Relaxed structures from a DFT study of the aqueous equilibrium [Ru(C2H6O7P2)(H2O)4]⁺ ⇌ [Ru(C2H5O7P2)(H2O)4] + H⁺; ligand, in any protonation state: 1-hydroxyethane-1,1-diphosphonate

They can include metastable forms and fragments. Learned potentials proposed many of the starting structures.

A dissolved species (2 C, 14 H, 11 O, 2 P and 1 Ru atoms, charge +1, doublet), relaxed in B3LYP-D4 in a continuum of water:
30
pbc="F F F"
Ru 1.419 -0.521 0.77
O 0.568 1.156 0.058
P -0.945 1.436 0.249
O -1.216 2.905 -0.275
O -1.448 1.183 1.637
C -1.871 0.35 -0.933
C -2.209 1.03 -2.258
O -3.089 -0.062 -0.309
P -0.844 -1.172 -1.242
O -0.192 -1.546 0.114
O -1.901 -2.305 -1.59
O 0.115 -1.025 -2.377
H -2.888 1.875 -2.076
H -1.301 1.4 -2.752
H -2.707 0.313 -2.926
O 3.057 0.528 1.485
O 2.387 -0.714 -1.076
O 0.417 -0.406 2.602
O 2.301 -2.272 1.41
H 2.945 0.983 2.339
H 3.266 -2.348 1.311
H -0.37 0.195 2.461
H 2.918 0.065 -1.316
H -2.953 -0.126 0.653
H -2.682 -2.328 -1.006
H 0.945 -0.012 3.317
H 1.668 -0.797 -1.768
H 3.455 1.173 0.873
H 2.076 -2.58 2.306
H -0.923 3.622 0.317

A dissolved species (2 C, 14 H, 11 O, 2 P and 1 Ru atoms, charge +1, doublet), relaxed in B3LYP-D4 in a continuum of water:
30
pbc="F F F"
Ru 1.408 -0.447 0.805
O 0.587 1.216 0.018
P -0.916 1.539 0.196
O -1.156 2.991 -0.39
O -1.427 1.356 1.592
C -1.859 0.425 -0.947
C -2.173 1.057 -2.301
O -3.089 0.063 -0.316
P -0.863 -1.13 -1.189
O -0.218 -1.454 0.186
O -1.945 -2.255 -1.48
O 0.101 -1.06 -2.326
H -2.835 1.923 -2.16
H -1.255 1.386 -2.803
H -2.682 0.324 -2.944
O 3.019 0.643 1.492
O 2.381 -0.726 -1.034
O 0.449 -0.178 2.651
O 2.251 -2.192 1.509
H 3.818 0.665 0.937
H 3.166 -2.383 1.236
H 0.124 -1.013 3.029
H 2.897 0.052 -1.309
H -2.962 0.037 0.648
H -2.734 -2.217 -0.906
H -0.36 0.38 2.467
H 1.657 -0.839 -1.716
H 3.305 0.487 2.409
H 2.187 -2.376 2.462
H -0.877 3.726 0.188

A dissolved species (2 C, 14 H, 11 O, 2 P and 1 Ru atoms, charge +1, doublet), relaxed in B3LYP-D4 in a continuum of water:
30
pbc="F F F"
Ru 0.952 1.345 0.035
O -0.88 1.31 1.032
P -1.809 0.25 0.44
O -2.393 0.97 -0.875
O -2.876 -0.327 1.308
C -0.648 -1.064 -0.178
C -1.239 -1.848 -1.354
O 0.57 -0.45 -0.571
P -0.297 -2.184 1.251
O 0.526 -1.517 2.297
O 0.465 -3.472 0.748
O -1.701 -2.72 1.738
H -2.183 -2.337 -1.074
H -0.527 -2.617 -1.688
H -1.428 -1.16 -2.189
O 0.023 2.187 -1.62
O 1.416 3.304 0.684
O 2.79 1.322 -1.019
O 1.825 0.652 1.753
H 3.555 1.617 -0.495
H -0.91 1.898 -1.722
H 2.772 0.45 1.66
H 1.961 3.846 0.088
H -2.369 -1.979 1.757
H -3.087 0.49 -1.36
H 3.025 0.433 -1.339
H 1.368 -0.201 2.047
H -0.028 -4.088 0.176
H 0.468 2.032 -2.472
H 0.659 3.857 0.945

A dissolved species (2 C, 14 H, 11 O, 2 P and 1 Ru atoms, charge +1, doublet), relaxed in B3LYP-D4 in a continuum of water:
30
pbc="F F F"
Ru 0.751 1.422 0.111
O -1.144 1.167 0.948
P -1.913 0.053 0.238
O -2.459 0.776 -1.092
O -2.983 -0.664 0.99
C -0.583 -1.114 -0.329
C -0.991 -1.894 -1.582
O 0.6 -0.373 -0.587
P -0.243 -2.266 1.078
O 0.435 -1.571 2.208
O 0.559 -3.518 0.537
O -1.618 -2.951 1.428
H -1.894 -2.496 -1.401
H -0.174 -2.563 -1.886
H -1.192 -1.188 -2.399
O -0.12 2.237 -1.589
O 0.943 3.399 0.834
O 2.664 1.618 -0.776
O 1.547 0.741 1.871
H 3.341 1.995 -0.188
H -1.007 1.859 -1.777
H 2.513 0.634 1.848
H 0.434 3.616 1.634
H -2.351 -2.274 1.424
H -3.072 0.262 -1.647
H 3.026 0.766 -1.076
H 1.155 -0.165 2.09
H 1.527 -3.41 0.517
H 0.405 2.164 -2.404
H 1.843 3.738 0.977

A dissolved species (2 C, 16 H, 12 O, 2 P and 1 Ru atoms, charge +1, doublet), relaxed in B3LYP-D4 in a continuum of water:
33
pbc="F F F"
Ru -1.475 1.276 0.336
O 0.825 -0.22 -2.293
P 1.939 -1.19 -1.721
O 3.295 -0.651 -1.977
O 1.689 -2.632 -2.342
C 1.554 -1.44 0.065
C 2.396 -2.569 0.659
O 1.869 -0.186 0.71
P -0.266 -1.743 0.383
O -0.944 -0.503 -0.361
O -0.661 -3.015 -0.292
O -0.478 -1.631 1.879
H 2.2 -2.64 1.738
H 2.151 -3.531 0.19
H 3.468 -2.366 0.508
O 0.439 1.925 0.127
O -3.406 0.626 0.607
O -1.106 0.768 2.316
O -2.047 3.164 0.971
O -1.944 1.789 -1.657
H -0.015 -0.26 -1.75
H 1.991 -2.752 -3.261
H 2.834 -0.066 0.746
H 0.654 2.257 -0.762
H 1.089 1.183 0.332
H -3.673 0.434 1.524
H -4.116 1.155 0.202
H -0.371 1.278 2.696
H -0.809 -0.215 2.299
H -1.697 3.462 1.829
H -1.938 3.901 0.344
H -2.249 2.706 -1.768
H -1.199 1.686 -2.276

A dissolved species (2 C, 12 H, 10 O, 2 P and 1 Ru atoms, charge +1, doublet), relaxed in B3LYP-D4 in a continuum of water:
27
pbc="F F F"
Ru 0.964 -0.949 -0.277
O -0.893 -1.698 -0.116
P -2.052 -0.675 0.065
O -2.761 -0.482 -1.348
O -3.072 -0.975 1.088
C -1.122 0.9 0.379
C -1.962 2.154 0.254
O -0.095 0.83 -0.681
P -0.16 0.775 1.963
O 0.858 -0.352 1.636
O -1 0.61 3.167
O 0.745 2.091 1.981
H -2.735 2.157 1.037
H -2.452 2.192 -0.729
H -1.334 3.049 0.378
O 1.876 -2.766 0.209
O 2.866 -0.155 -0.432
O 1.037 -1.553 -2.255
H 2.951 0.716 -0.857
H 1.814 -2.068 -2.536
H 2.243 -2.776 1.111
H 1.259 -3.52 0.171
H 0.32 2.875 2.373
H -2.163 -0.441 -2.116
H 0.422 1.658 -0.733
H 3.56 -0.729 -0.802
H 0.885 -0.868 -2.93

A dissolved species (2 C, 12 H, 10 O, 2 P and 1 Ru atoms, charge +1, doublet), relaxed in B3LYP-D4 in a continuum of water:
27
pbc="F F F"
Ru 0.949 -0.937 -0.234
O -0.896 -1.72 -0.093
P -2.076 -0.722 0.079
O -2.77 -0.534 -1.343
O -3.105 -1.047 1.086
C -1.18 0.868 0.411
C -2.042 2.108 0.284
O -0.142 0.821 -0.639
P -0.231 0.755 2.004
O 0.819 -0.342 1.679
O -1.08 0.559 3.197
O 0.64 2.093 2.044
H -2.531 2.137 -0.699
H -1.428 3.013 0.408
H -2.814 2.099 1.067
O 1.829 -2.749 0.326
O 2.838 -0.108 -0.376
O 1.046 -1.528 -2.215
H 2.908 0.771 -0.787
H 0.868 -0.843 -2.884
H 1.906 -3.399 -0.395
H 2.725 -2.66 0.698
H 0.19 2.864 2.434
H -2.162 -0.481 -2.103
H 0.358 1.659 -0.687
H 3.54 -0.664 -0.759
H 1.84 -2.013 -2.502

A dissolved species (2 C, 16 H, 12 O, 2 P and 1 Ru atoms, charge +1, doublet), relaxed in B3LYP-D4 in a continuum of water:
33
pbc="F F F"
Ru 1.234 -1.229 0.422
O -0.899 0.979 -3.357
P -0.955 1.672 -2.054
O -2.154 2.732 -1.94
O 0.308 2.568 -1.757
C -1.093 0.545 -0.592
C -2.321 -0.361 -0.682
O 0.112 -0.183 -0.735
P -1.084 1.562 0.973
O -2.347 2.54 0.895
O 0.221 2.343 0.91
O -1.307 0.696 2.178
H -2.323 -1.058 0.167
H -2.292 -0.941 -1.616
H -3.251 0.226 -0.656
O 2.015 0.471 1.345
O 2.637 -2.359 1.506
O -0.128 -1.561 1.972
O 2.594 -1.011 -1.182
O 0.593 -2.997 -0.439
H 3.559 -2.34 1.197
H 3.434 -0.589 -0.934
H 1.423 1.275 1.185
H 0.76 -3.08 -1.395
H -0.637 -0.705 2.162
H -3.011 2.424 -2.286
H -2.429 3.033 0.055
H 0.309 -1.81 2.803
H 2.046 0.367 2.312
H 2.199 -0.427 -1.855
H 2.662 -2.245 2.472
H 0.474 2.664 -0.772
H -0.35 -3.2 -0.303

A dissolved species (2 C, 14 H, 11 O, 2 P and 1 Ru atoms, charge +1, doublet), relaxed in B3LYP-D4 in a continuum of water:
30
pbc="F F F"
Ru -0.388 0.552 -1.576
O -1.082 0.708 0.31
P -0.124 0.885 1.513
O 0.949 1.909 1.305
O -1.02 1.15 2.792
C 0.662 -0.761 1.839
C -0.061 -1.59 2.898
O 2.008 -0.545 2.271
P 0.726 -1.702 0.233
O 1.05 -0.66 -0.871
O -0.488 -2.53 -0.032
O 1.994 -2.646 0.378
H -1.112 -1.748 2.624
H -0.017 -1.072 3.866
H 0.427 -2.571 2.998
O -1.723 -1.046 -1.84
O 0.306 0.298 -3.502
O -1.82 1.857 -2.282
O 0.942 2.154 -1.329
H -1.324 2.069 2.907
H 2.352 0.268 1.86
H 2.769 -2.217 0.788
H -1.447 -1.75 -1.185
H -2.64 -0.811 -1.619
H 0.855 1.01 -3.877
H -0.347 0.05 -4.18
H -2.739 1.71 -1.994
H -1.633 2.807 -2.179
H 1.798 2.001 -1.764
H 1.129 2.219 -0.349

A dissolved species (2 C, 16 H, 12 O, 2 P and 1 Ru atoms, charge +1, doublet), relaxed in B3LYP-D4 in a continuum of water:
33
pbc="F F F"
Ru 1.219 -0.464 -1.563
O 0.681 2.124 0.933
P -0.802 1.989 1.38
O -1.852 2.628 0.548
O -0.803 2.636 2.833
C -1.232 0.203 1.584
C -2.387 0.032 2.572
O -0.062 -0.484 2.057
P -1.672 -0.433 -0.105
O -0.666 0.189 -1.074
O -3.089 0.221 -0.424
O -1.758 -1.924 -0.137
H -3.254 0.64 2.282
H -2.695 -1.024 2.6
H -2.062 0.334 3.578
O 1.755 1.379 -1.239
O 1.867 -0.92 0.339
O 0.442 -2.416 -1.707
O 0.584 -0.093 -3.489
O 3.131 -1.084 -2.215
H 1.051 1.823 0.004
H -0.047 2.408 3.403
H -0.328 -1.339 2.436
H -3.057 1.196 -0.304
H 2.715 1.467 -1.114
H 1.172 -0.784 1.049
H 2.215 -1.822 0.437
H 1.025 -3.138 -1.419
H -0.393 -2.476 -1.169
H -0.232 0.439 -3.53
H 1.224 0.321 -4.094
H 3.81 -1.086 -1.517
H 3.499 -0.541 -2.934

A dissolved species (2 C, 14 H, 11 O, 2 P and 1 Ru atoms, charge +1, doublet), relaxed in B3LYP-D4 in a continuum of water:
30
pbc="F F F"
Ru 0.718 -1.419 0.262
O 0.697 0.039 1.754
P 0.515 1.435 1.157
O 1.991 1.805 0.636
O -0.084 2.501 2.011
C -0.501 1.135 -0.37
C -0.254 2.192 -1.45
O -0.193 -0.154 -0.879
P -2.276 1.141 0.154
O -2.617 -0.059 0.968
O -3.19 1.315 -1.126
O -2.523 2.531 0.856
H -0.863 1.967 -2.336
H 0.807 2.176 -1.737
H -0.51 3.199 -1.091
O 1.701 -2.84 1.482
O -1.055 -2.124 1.011
O 0.723 -2.842 -1.307
O 2.584 -0.748 -0.349
H 2.119 2.709 0.296
H -3.417 0.487 -1.587
H -1.759 2.754 1.457
H 2.226 -2.486 2.219
H 2.262 -3.496 1.033
H -1.448 -2.838 0.48
H -1.732 -1.374 1.044
H 0.165 -2.567 -2.056
H 0.395 -3.721 -1.051
H 2.707 0.216 -0.206
H 2.813 -0.934 -1.276

A dissolved species with 12 outer waters (2 C, 38 H, 23 O, 2 P and 1 Ru atoms, charge +1, doublet), relaxed in B3LYP-D4 in a continuum of water:
66
pbc="F F F"
Ru 0.307 -0.514 0.356
O -0.371 1.191 -0.495
P -1.836 1.672 -0.415
O -1.894 3.093 -1.063
O -2.431 1.588 0.966
C -2.862 0.558 -1.499
C -3.273 1.197 -2.824
O -4.044 0.196 -0.775
P -1.914 -1.005 -1.811
O -1.331 -1.443 -0.436
O -2.969 -2.076 -2.254
O -0.88 -0.838 -2.887
H -3.894 2.082 -2.631
H -2.394 1.5 -3.406
H -3.858 0.479 -3.418
O 1.887 0.493 1.153
O 1.379 -0.846 -1.426
O -0.774 -0.128 2.129
O 1.027 -2.272 1.099
H 2.796 0.339 0.747
H 1.908 -2.514 0.716
H -1.191 -0.926 2.562
H 1.873 -0.007 -1.695
H -3.876 0.348 0.173
H -3.634 -2.436 -1.563
H -1.506 0.501 1.882
H 0.686 -0.959 -2.127
H 1.932 0.473 2.148
H 1.064 -2.376 2.106
H -1.109 3.739 -0.867
O -2.331 -3.512 1.012
H -1.859 -4.337 0.819
H -1.894 -2.817 0.46
O -1.714 -2.307 3.339
H -2.47 -2.228 3.939
H -2.014 -2.859 2.571
O 4.729 2.869 0.79
H 4.748 1.898 0.694
H 4.879 3.03 1.734
O -4.557 -3.134 -0.532
H -5.14 -2.486 -0.107
H -3.878 -3.363 0.149
O 1.415 0.315 3.755
H 0.482 0.395 3.461
H 1.56 1.01 4.416
O 1.024 -2.477 3.699
H 1.266 -1.559 3.94
H 0.044 -2.5 3.782
O 4.198 0.123 -0.042
H 3.98 0.448 -0.934
H 4.166 -0.856 -0.124
O 3.294 -2.5 -0.361
H 3.663 -3.315 -0.734
H 2.713 -2.115 -1.052
O 2.532 1.375 -2.241
H 1.814 1.512 -2.908
H 2.369 2.053 -1.543
O 0.04 4.696 -0.634
H -0.145 5.269 0.126
H 0.842 4.167 -0.38
O 2.105 3.062 -0.066
H 1.771 2.298 0.444
H 3.029 3.174 0.259
O 0.309 1.488 -3.84
H 0.387 1.386 -4.8
H -0.172 0.685 -3.533
